Relaxed structures from a DFT study of CH4 adsorbed on bare β-Mo2N(001)

They can include metastable forms and reference structures, such as a clean host or a free molecule. Learned potentials proposed many of the starting structures, and made any amorphous part.

A slab (CH4Mo64N32), relaxed in r2SCAN+rVV10 with the first 48 atoms held:
101
Lattice="12.0144 0 0 0 12.0144 0 0 0 23" pbc="T T F"
Mo 3.004 0 5
Mo 9.011 0 5
Mo 0 3.004 5
Mo 6.007 3.004 5
Mo 3.004 6.007 5
Mo 9.011 6.007 5
Mo 0 9.011 5
Mo 6.007 9.011 5
N 4.505 1.502 5.111
N 10.513 1.502 5.111
N 1.502 4.505 5.111
N 7.509 4.505 5.111
N 4.505 7.509 5.111
N 10.513 7.509 5.111
N 1.502 10.513 5.111
N 7.509 10.513 5.111
Mo 0 0 5.221
Mo 6.007 0 5.221
Mo 3.004 3.004 5.221
Mo 9.011 3.004 5.221
Mo 0 6.007 5.221
Mo 6.007 6.007 5.221
Mo 3.004 9.011 5.221
Mo 9.011 9.011 5.221
Mo 1.502 1.502 6.975
Mo 7.509 1.502 6.975
Mo 4.505 4.505 6.975
Mo 10.513 4.505 6.975
Mo 1.502 7.509 6.975
Mo 7.509 7.509 6.975
Mo 4.505 10.513 6.975
Mo 10.513 10.513 6.975
N 3.004 0 7.085
N 9.011 0 7.085
N 0 3.004 7.085
N 6.007 3.004 7.085
N 3.004 6.007 7.085
N 9.011 6.007 7.085
N 0 9.011 7.085
N 6.007 9.011 7.085
Mo 4.505 1.502 7.196
Mo 10.513 1.502 7.196
Mo 1.502 4.505 7.196
Mo 7.509 4.505 7.196
Mo 4.505 7.509 7.196
Mo 10.513 7.509 7.196
Mo 1.502 10.513 7.196
Mo 7.509 10.513 7.196
N 1.506 1.5 9.078
N 7.505 1.504 9.078
N 4.507 4.502 9.078
N 10.511 4.505 9.08
N 1.502 7.51 9.08
N 7.508 7.508 9.08
N 4.504 10.516 9.078
N 10.514 10.513 9.08
Mo 5.996 0.011 9.191
Mo 3.015 2.993 9.191
Mo 9.008 3.005 9.185
Mo 6.008 6.005 9.185
Mo 12.012 6.009 9.184
Mo 3.002 9.013 9.185
Mo 9.013 9.009 9.184
Mo 0.003 12.013 9.185
Mo 3.008 0.004 9.313
Mo 0.002 3.006 9.306
Mo 6.003 3 9.313
Mo 3.001 6.005 9.306
Mo 9.01 6.007 9.308
Mo 0 9.011 9.308
Mo 6.01 9.013 9.306
Mo 9.009 12.012 9.306
Mo 4.505 1.502 11.01
Mo 10.513 1.502 10.97
Mo 1.497 4.51 10.974
Mo 7.509 4.506 10.969
Mo 4.505 7.509 10.97
Mo 10.513 7.509 10.975
Mo 1.502 10.512 10.969
Mo 7.514 10.508 10.973
Mo 1.48 1.502 11.066
Mo 7.531 1.502 11.066
Mo 4.505 4.527 11.066
Mo 10.515 4.502 11.069
Mo 1.505 7.506 11.069
Mo 7.506 7.512 11.069
Mo 4.505 10.491 11.066
Mo 10.51 10.515 11.069
N 2.99 3.018 11.35
N 6.022 12.001 11.349
N 9.015 3.007 11.372
N 6.011 6.011 11.372
N 12.012 6.01 11.367
N 3 9.007 11.372
N 9.014 9.008 11.367
N 12.011 12.011 11.371
H 5.192 0.882 13.486
H 3.847 2.097 13.461
C 4.509 1.49 14.086
H 3.898 0.828 14.696
H 5.099 2.158 14.712

A slab (CH4Mo64N32), relaxed in rev-vdW-DF2 with the first 48 atoms held:
101
Lattice="12.0456 0 0 0 12.0456 0 0 0 23.0598" pbc="T T F"
Mo 3.012 0 5.013
Mo 9.034 0 5.013
Mo 0 3.012 5.013
Mo 6.023 3.012 5.013
Mo 3.012 6.023 5.013
Mo 9.034 6.023 5.013
Mo 0 9.034 5.013
Mo 6.023 9.034 5.013
N 4.517 1.506 5.124
N 10.54 1.506 5.124
N 1.506 4.517 5.124
N 7.529 4.517 5.124
N 4.517 7.529 5.124
N 10.54 7.529 5.124
N 1.506 10.54 5.124
N 7.529 10.54 5.124
Mo 0 0 5.235
Mo 6.023 0 5.235
Mo 3.012 3.012 5.235
Mo 9.034 3.012 5.235
Mo 0 6.023 5.235
Mo 6.023 6.023 5.235
Mo 3.012 9.034 5.235
Mo 9.034 9.034 5.235
Mo 1.506 1.506 6.993
Mo 7.529 1.506 6.993
Mo 4.517 4.517 6.993
Mo 10.54 4.517 6.993
Mo 1.506 7.529 6.993
Mo 7.529 7.529 6.993
Mo 4.517 10.54 6.993
Mo 10.54 10.54 6.993
N 3.012 0 7.103
N 9.034 0 7.103
N 0 3.012 7.103
N 6.023 3.012 7.103
N 3.012 6.023 7.103
N 9.034 6.023 7.103
N 0 9.034 7.103
N 6.023 9.034 7.103
Mo 4.517 1.506 7.215
Mo 10.54 1.506 7.215
Mo 1.506 4.517 7.215
Mo 7.529 4.517 7.215
Mo 4.517 7.529 7.215
Mo 10.54 7.529 7.215
Mo 1.506 10.54 7.215
Mo 7.529 10.54 7.215
N 1.506 1.505 9.107
N 7.527 1.504 9.105
N 4.517 4.517 9.105
N 10.54 4.517 9.11
N 1.508 7.531 9.105
N 7.528 7.529 9.107
N 4.517 10.54 9.091
N 10.54 10.54 9.105
Mo 0.001 0.001 9.208
Mo 3.01 3.01 9.208
Mo 9.031 3.009 9.21
Mo 0.003 6.026 9.21
Mo 6.024 6.024 9.208
Mo 3.015 9.038 9.203
Mo 9.033 9.033 9.208
Mo 6.019 12.043 9.203
Mo 9.034 0 9.327
Mo 0 3.012 9.329
Mo 6.022 3.012 9.327
Mo 3.012 6.023 9.327
Mo 9.034 6.023 9.329
Mo 0 9.035 9.327
Mo 6.02 9.037 9.332
Mo 3.014 12.043 9.332
Mo 4.522 1.515 11.007
Mo 10.543 1.506 11.011
Mo 1.506 4.514 11.011
Mo 7.528 4.521 11.011
Mo 4.512 7.52 11.007
Mo 10.536 7.529 11.011
Mo 1.496 10.534 11.007
Mo 7.538 10.545 11.008
Mo 1.509 1.503 11.102
Mo 7.544 1.521 11.101
Mo 4.517 4.517 11.101
Mo 10.54 4.517 11.104
Mo 1.491 7.514 11.101
Mo 7.526 7.532 11.102
Mo 4.517 10.54 11.116
Mo 10.539 10.54 11.101
N -0.001 0 11.387
N 6.031 0.008 11.362
N 3.012 3.012 11.387
N 9.04 3.018 11.392
N 6.023 6.023 11.387
N 12.04 6.017 11.392
N 3.003 9.026 11.362
N 9.034 9.034 11.387
H 5.156 9.901 13.417
H 3.85 11.205 13.413
C 4.502 10.554 14.026
H 3.86 9.912 14.641
H 5.142 11.196 14.642

A slab (CH4Mo64N32), relaxed in vdW-DF2 with the first 48 atoms held:
101
Lattice="12.3616 0 0 0 12.3616 0 0 0 23.6647" pbc="T T F"
Mo 3.091 0 5.145
Mo 9.271 0 5.145
Mo 0 3.091 5.145
Mo 6.181 3.091 5.145
Mo 3.091 6.181 5.145
Mo 9.271 6.181 5.145
Mo 0 9.271 5.145
Mo 6.181 9.271 5.145
N 4.635 1.545 5.259
N 10.817 1.545 5.259
N 1.545 4.635 5.259
N 7.726 4.635 5.259
N 4.635 7.726 5.259
N 10.817 7.726 5.259
N 1.545 10.817 5.259
N 7.726 10.817 5.259
Mo 0 0 5.372
Mo 6.181 0 5.372
Mo 3.091 3.091 5.372
Mo 9.271 3.091 5.372
Mo 0 6.181 5.372
Mo 6.181 6.181 5.372
Mo 3.091 9.271 5.372
Mo 9.271 9.271 5.372
Mo 1.545 1.545 7.177
Mo 7.726 1.545 7.177
Mo 4.635 4.635 7.177
Mo 10.817 4.635 7.177
Mo 1.545 7.726 7.177
Mo 7.726 7.726 7.177
Mo 4.635 10.817 7.177
Mo 10.817 10.817 7.177
N 3.091 0 7.29
N 9.271 0 7.29
N 0 3.091 7.29
N 6.181 3.091 7.29
N 3.091 6.181 7.29
N 9.271 6.181 7.29
N 0 9.271 7.29
N 6.181 9.271 7.29
Mo 4.635 1.545 7.404
Mo 10.817 1.545 7.404
Mo 1.545 4.635 7.404
Mo 7.726 4.635 7.404
Mo 4.635 7.726 7.404
Mo 10.817 7.726 7.404
Mo 1.545 10.817 7.404
Mo 7.726 10.817 7.404
N 1.546 1.545 9.36
N 7.725 1.544 9.36
N 4.636 4.636 9.359
N 10.816 4.636 9.361
N 1.546 7.727 9.36
N 7.726 7.726 9.36
N 4.636 10.816 9.355
N 10.816 10.816 9.359
Mo 0.001 0 9.46
Mo 6.181 0.001 9.459
Mo 3.09 3.09 9.46
Mo 9.27 3.089 9.461
Mo 0.001 6.182 9.461
Mo 6.181 6.181 9.46
Mo 3.09 9.271 9.459
Mo 9.271 9.271 9.46
Mo 3.091 0 9.62
Mo 9.272 0 9.619
Mo 0 3.091 9.62
Mo 6.181 3.091 9.619
Mo 3.09 6.18 9.619
Mo 9.271 6.181 9.62
Mo -0.001 9.271 9.619
Mo 6.181 9.272 9.619
Mo 4.639 1.548 11.32
Mo 10.818 1.545 11.322
Mo 1.546 4.634 11.322
Mo 7.726 4.638 11.322
Mo 4.633 7.724 11.32
Mo 10.815 7.726 11.322
Mo 1.543 10.814 11.32
Mo 7.729 10.819 11.32
Mo 1.546 1.544 11.412
Mo 7.732 1.552 11.412
Mo 4.636 4.636 11.411
Mo 10.816 4.636 11.413
Mo 1.539 7.72 11.412
Mo 7.725 7.727 11.411
Mo 4.636 10.816 11.41
Mo 10.816 10.816 11.411
N 0.001 -0.001 11.693
N 6.183 0.002 11.688
N 3.091 3.09 11.693
N 9.274 3.093 11.696
N 6.18 6.181 11.694
N 12.359 6.178 11.696
N 3.088 9.269 11.688
N 9.271 9.272 11.693
H 5.286 10.17 14.316
H 4.014 11.434 14.334
C 4.657 10.799 14.949
H 4.033 10.162 15.576
H 5.293 11.431 15.568
